Relaxed structures: Fm-3m MgO(100) on Pmmm KAuO2(010)

4 cells of MgO(100) on 2 of KAuO2(010), with [01-1] along [001]; the film is strained by +2.2% and −1.9% in the plane and +0.1% along its normal. The learned potential PET-MAD placed the film on the substrate, for up to three pairs of terminations. DFT then relaxed up to 6 Å on each side of the interface, with the rest of the substrate held and the rest of the film rigid, and the same atoms of each slab alone.

The interface (14 Au, 14 K, 36 Mg and 64 O atoms), relaxed in r2SCAN+rVV10:
128
Lattice="0 5.8059 0 -6.0499 0 0 0 0 57.6" pbc="T T F"
K -6.045 5.803 7.185
O -4.54 1.58 8.704
O -1.503 1.58 8.708
Au -3.022 2.902 8.694
O -4.539 4.225 8.707
O -1.505 4.225 8.71
Au -6.046 2.903 8.752
K -3.022 0.001 10.355
K -6.047 0.001 10.539
O -4.537 1.575 12.238
O -1.513 1.575 12.238
Au -3.024 2.904 12.243
Au 0 2.904 12.239
O -4.538 4.232 12.238
O -1.513 4.232 12.238
K -3.025 0 13.989
K 0 0 13.989
O -4.537 1.568 15.748
O -1.512 1.568 15.748
Au -3.025 2.903 15.748
Au 0 2.903 15.748
O -4.537 4.238 15.748
O -1.512 4.238 15.748
K -3.025 0 17.508
K 0 0 17.508
O -4.537 1.568 19.268
O -1.512 1.568 19.268
Au -3.025 2.903 19.268
Au 0 2.903 19.268
O -4.537 4.238 19.268
O -1.512 4.238 19.268
K -3.025 0 21.027
K 0 0 21.027
O -4.537 1.568 22.787
O -1.512 1.568 22.787
Au -3.025 2.903 22.787
Au 0 2.903 22.787
O -4.537 4.238 22.787
O -1.512 4.238 22.787
K -3.025 0 24.547
K 0 0 24.547
O -4.542 1.574 26.292
O -1.514 1.574 26.296
Au -3.028 2.902 26.285
Au -0.003 2.902 26.291
O -4.542 4.23 26.287
O -1.514 4.231 26.291
K -3.031 5.803 27.915
K -0.007 5.805 28.17
O -4.543 1.586 29.789
O -1.514 1.586 29.803
Au -3.028 2.898 29.751
Au -0.004 2.899 29.79
O -4.543 4.211 29.773
O -1.514 4.212 29.787
K -3.035 5.798 31.056
O -3.028 0.02 33.673
O -0.003 0.019 33.687
Mg -4.559 1.487 33.718
Mg -1.496 1.487 33.717
O -3.028 2.924 33.682
O -0.003 2.923 33.718
Mg -4.56 4.358 33.722
Mg -1.495 4.359 33.72
Mg -3.028 0.02 35.792
Mg -0.003 0.02 35.797
O -4.539 1.47 35.806
O -1.517 1.47 35.806
Mg -3.028 2.923 35.795
Mg -0.003 2.922 35.809
O -4.539 4.375 35.807
O -1.517 4.375 35.806
O -3.028 0.02 37.901
O -0.003 0.02 37.9
Mg -4.539 1.47 37.899
Mg -1.517 1.47 37.899
O -3.028 2.923 37.9
O -0.003 2.923 37.901
Mg -4.539 4.375 37.899
Mg -1.517 4.375 37.899
Mg -3.028 0.02 39.998
Mg -0.003 0.02 39.998
O -4.54 1.471 39.998
O -1.515 1.471 39.998
Mg -3.028 2.923 39.998
Mg -0.003 2.923 39.998
O -4.54 4.374 39.998
O -1.515 4.374 39.998
O -3.028 0.02 42.092
O -0.003 0.02 42.092
Mg -4.54 1.471 42.092
Mg -1.515 1.471 42.092
O -3.028 2.923 42.092
O -0.003 2.923 42.092
Mg -4.54 4.374 42.092
Mg -1.515 4.374 42.092
Mg -3.028 0.02 44.186
Mg -0.003 0.02 44.186
O -4.54 1.471 44.186
O -1.515 1.471 44.186
Mg -3.028 2.923 44.186
Mg -0.003 2.923 44.186
O -4.54 4.374 44.186
O -1.515 4.374 44.186
O -3.03 0.019 46.266
O -0.004 0.019 46.266
Mg -4.543 1.471 46.283
Mg -1.518 1.471 46.283
O -3.03 2.922 46.266
O -0.004 2.922 46.266
Mg -4.543 4.374 46.283
Mg -1.518 4.374 46.283
Mg -3.03 0.02 48.375
Mg -0.005 0.02 48.375
O -4.543 1.471 48.356
O -1.518 1.471 48.356
Mg -3.03 2.923 48.375
Mg -0.005 2.923 48.375
O -4.543 4.374 48.356
O -1.518 4.374 48.356
O -3.03 0.02 50.476
O -0.005 0.02 50.476
Mg -4.543 1.471 50.46
Mg -1.518 1.471 50.46
O -3.03 2.923 50.476
O -0.005 2.923 50.476
Mg -4.543 4.374 50.46
Mg -1.518 4.374 50.46

The strained slab of Fm-3m MgO(100) alone (36 Mg and 36 O atoms), relaxed in r2SCAN+rVV10:
72
Lattice="0 5.8059 0 -6.0499 0 0 0 0 30.24" pbc="T T F"
O -3.026 0.02 6.709
O -0.002 0.02 6.709
Mg -4.539 1.471 6.75
Mg -1.514 1.471 6.75
O -3.026 2.923 6.709
O -0.002 2.923 6.709
Mg -4.539 4.374 6.75
Mg -1.514 4.374 6.75
Mg -3.026 0.02 8.826
Mg -0.001 0.02 8.826
O -4.539 1.471 8.833
O -1.514 1.471 8.833
Mg -3.026 2.923 8.826
Mg -0.001 2.923 8.826
O -4.539 4.374 8.833
O -1.514 4.374 8.833
O -3.026 0.02 10.928
O -0.001 0.02 10.928
Mg -4.539 1.471 10.929
Mg -1.514 1.471 10.929
O -3.026 2.923 10.928
O -0.001 2.923 10.928
Mg -4.539 4.374 10.929
Mg -1.514 4.374 10.929
Mg -3.026 0.02 13.026
Mg -0.001 0.02 13.026
O -4.539 1.471 13.026
O -1.514 1.471 13.026
Mg -3.026 2.923 13.026
Mg -0.001 2.923 13.026
O -4.539 4.374 13.026
O -1.514 4.374 13.026
O -3.026 0.02 15.12
O -0.001 0.02 15.12
Mg -4.539 1.471 15.12
Mg -1.514 1.471 15.12
O -3.026 2.923 15.12
O -0.001 2.923 15.12
Mg -4.539 4.374 15.12
Mg -1.514 4.374 15.12
Mg -3.026 0.02 17.215
Mg -0.001 0.02 17.215
O -4.539 1.471 17.215
O -1.514 1.471 17.215
Mg -3.026 2.923 17.215
Mg -0.001 2.923 17.215
O -4.539 4.374 17.215
O -1.514 4.374 17.215
O -3.028 0.02 19.294
O -0.003 0.02 19.294
Mg -4.541 1.471 19.311
Mg -1.516 1.471 19.311
O -3.028 2.922 19.294
O -0.003 2.922 19.294
Mg -4.541 4.374 19.311
Mg -1.516 4.374 19.311
Mg -3.029 0.02 21.403
Mg -0.004 0.02 21.403
O -4.541 1.471 21.384
O -1.516 1.471 21.384
Mg -3.029 2.923 21.403
Mg -0.004 2.923 21.403
O -4.541 4.374 21.384
O -1.516 4.374 21.384
O -3.028 0.02 23.504
O -0.003 0.02 23.504
Mg -4.541 1.471 23.488
Mg -1.516 1.471 23.488
O -3.028 2.923 23.504
O -0.003 2.923 23.504
Mg -4.541 4.374 23.488
Mg -1.516 4.374 23.488
